Relaxed structures from a DFT study of one Pd atom on free-standing monolayer h-BN with a four-atom hole (one B and its three neighbours)

They can include metastable forms and reference structures, such as a clean host or a free molecule. Learned potentials proposed many of the starting structures, and made any amorphous part.

A slab (B35N33Pd), relaxed in r2SCAN+rVV10:
69
Lattice="14.9964 0 0 -7.4982 12.9873 0 0 0 14" pbc="T T F"
B 2.396 0.039 0.019
B 4.951 0.018 0.021
B 7.493 0.003 0.021
N 12.671 1.342 0.02
N 7.512 1.446 0.023
N 10.062 1.426 0.022
N 2.439 1.489 0.019
N 4.975 1.46 0.021
B -1.061 2.118 0.019
B 11.351 2.104 0.022
B 1.137 2.163 0.019
B 3.719 2.188 0.019
B 6.246 2.165 0.022
B 8.784 2.151 0.023
N -1.213 3.567 0.019
N 1.23 3.607 0.015
N 3.741 3.624 0.017
N 6.252 3.609 0.021
N 8.771 3.594 0.023
N 11.293 3.56 0.022
B -2.472 4.3 0.02
B 0 4.347 0.016
B 2.487 4.332 0.016
B 4.998 4.334 0.019
B 7.51 4.321 0.021
B 10.027 4.303 0.023
N -2.501 5.758 0.02
N -0.013 5.784 0.016
N 2.486 5.779 0.015
N 4.992 5.775 0.017
N 7.499 5.767 0.02
N 10.002 5.758 0.022
B -1.267 6.505 0.018
B 1.237 6.505 0.016
B 3.739 6.499 0.016
B 6.243 6.49 0.018
B 8.746 6.494 0.02
B 11.241 6.495 0.021
N 1.229 7.948 0.016
N 3.736 7.944 0.015
N 6.229 7.934 0.016
N 8.721 7.947 0.019
N -3.78 7.95 0.02
N -1.278 7.952 0.018
B -2.535 8.68 0.02
B -0.026 8.672 0.017
B 2.483 8.662 0.015
B 4.99 8.666 0.015
B 7.462 8.67 0.017
B 9.958 8.689 0.02
N -5.072 10.145 0.02
N -2.548 10.129 0.02
N -0.028 10.117 0.018
N 2.482 10.106 0.016
N 4.99 10.118 0.015
N 7.428 10.128 0.017
B -1.287 10.841 0.02
B 1.231 10.831 0.018
B 3.733 10.813 0.016
B -3.812 10.858 0.02
B 6.194 10.919 0.017
B 8.662 10.89 0.018
N -3.825 12.306 0.021
N -1.278 12.285 0.021
N 1.261 12.273 0.02
N 3.803 12.254 0.019
Pd -7.144 12.781 0.016
B 5.134 12.847 0.019
B 2.538 12.977 0.021

A slab (B35N33Pd), relaxed in r2SCAN+rVV10:
69
Lattice="14.9964 0 0 -7.4982 12.9873 0 0 0 14" pbc="T T F"
B 7.496 0.001 7
B 10.038 0.015 7.001
B 12.593 0.036 7.001
N 2.318 1.339 6.999
N 4.928 1.424 6.999
N 7.477 1.443 7
N 10.014 1.457 7.002
N 12.549 1.487 7.002
B 1.054 2.115 7
B 3.638 2.102 6.999
B 6.205 2.148 7
B -1.145 2.16 7.001
B 8.743 2.162 7.001
B 11.27 2.186 7.002
N -1.237 3.604 7.002
N 1.206 3.564 7
N 3.696 3.557 6.999
N 6.218 3.591 6.999
N 8.737 3.606 7.001
N 11.248 3.622 7.002
B -2.495 4.329 7.002
B -0.007 4.344 7.001
B 2.465 4.298 6.999
B 4.962 4.301 6.999
B 7.479 4.319 7
B 9.991 4.331 7.001
N -2.493 5.776 7.001
N 0.006 5.781 7.001
N 2.493 5.756 6.999
N 4.987 5.755 6.998
N 7.49 5.764 6.999
N 9.997 5.772 7.001
B -3.747 6.496 7
B -1.245 6.502 7.001
B 1.259 6.502 7
B 3.748 6.493 6.999
B 6.243 6.491 6.998
B 8.746 6.488 6.999
N -3.744 7.942 7
N -1.237 7.945 7
N 1.271 7.949 7
N 3.773 7.948 6.999
N 6.268 7.944 6.998
N 8.76 7.931 6.999
B -4.998 8.664 6.999
B -2.491 8.659 6.999
B 0.018 8.669 7
B 2.527 8.677 6.999
B 5.031 8.687 6.998
B 7.527 8.668 6.998
N -4.997 10.115 6.999
N -2.49 10.103 6.999
N 0.02 10.115 6.999
N 2.541 10.126 6.999
N 5.064 10.142 6.999
N 7.561 10.125 6.998
B -3.741 10.81 6.999
B -1.239 10.828 6.999
B 1.28 10.839 7
B -6.201 10.917 6.999
B 3.804 10.856 7
B 6.327 10.888 6.999
N -3.81 12.251 6.999
N -1.268 12.27 6.999
N 1.27 12.282 7
N 3.817 12.303 7.001
B -5.141 12.844 6.999
Pd 7.137 12.779 7
B -2.545 12.974 6.999

A slab (B35N33), relaxed in r2SCAN+rVV10:
68
Lattice="14.9964 0 0 -7.4982 12.9873 0 0 0 14" pbc="T T F"
N 2.228 1.29 0.032
N 12.696 1.29 0.032
N 4.891 1.412 0.032
N 7.462 1.427 0.032
N 10.033 1.412 0.032
B -1.039 2.108 0.031
B 0.966 2.108 0.031
B 3.576 2.069 0.032
B 6.178 2.136 0.033
B 8.745 2.136 0.032
B 11.348 2.069 0.032
N 3.665 3.535 0.032
N 11.259 3.535 0.032
N -1.255 3.555 0.03
N 1.183 3.555 0.03
N 6.199 3.583 0.033
N 8.725 3.583 0.032
B -0.036 4.32 0.03
B 2.436 4.28 0.031
B 4.935 4.289 0.032
B 7.462 4.312 0.033
B 9.989 4.289 0.032
B 12.488 4.28 0.031
N -2.533 5.739 0.031
N 2.461 5.739 0.031
N -0.036 5.756 0.03
N 4.963 5.754 0.032
N 7.462 5.771 0.033
N 9.96 5.755 0.032
B -1.289 6.473 0.031
B 1.217 6.473 0.03
B 3.713 6.477 0.031
B 6.219 6.512 0.032
B 8.705 6.512 0.032
B 11.211 6.477 0.032
N -3.798 7.93 0.032
N -1.289 7.918 0.031
N 1.217 7.918 0.03
N 3.726 7.93 0.031
N 6.236 7.989 0.032
N 8.688 7.989 0.032
B -2.541 8.64 0.031
B -0.036 8.641 0.031
B 2.468 8.64 0.031
B 4.976 8.681 0.031
B 9.947 8.681 0.032
B 7.462 8.799 0.032
N -5.051 10.128 0.031
N -2.535 10.084 0.031
N -0.036 10.088 0.031
N 2.462 10.084 0.031
N 4.978 10.128 0.031
N 7.462 10.356 0.033
B -3.779 10.802 0.031
B -1.288 10.81 0.031
B 1.215 10.81 0.031
B 3.706 10.802 0.031
B -6.195 11.04 0.032
B 6.123 11.039 0.03
N -3.831 12.24 0.031
N 3.759 12.24 0.031
N -1.301 12.255 0.031
N 1.229 12.255 0.031
B -5.193 12.776 0.031
B 5.12 12.776 0.03
B -2.577 12.962 0.031
B -0.036 12.97 0.031
B 2.504 12.962 0.031
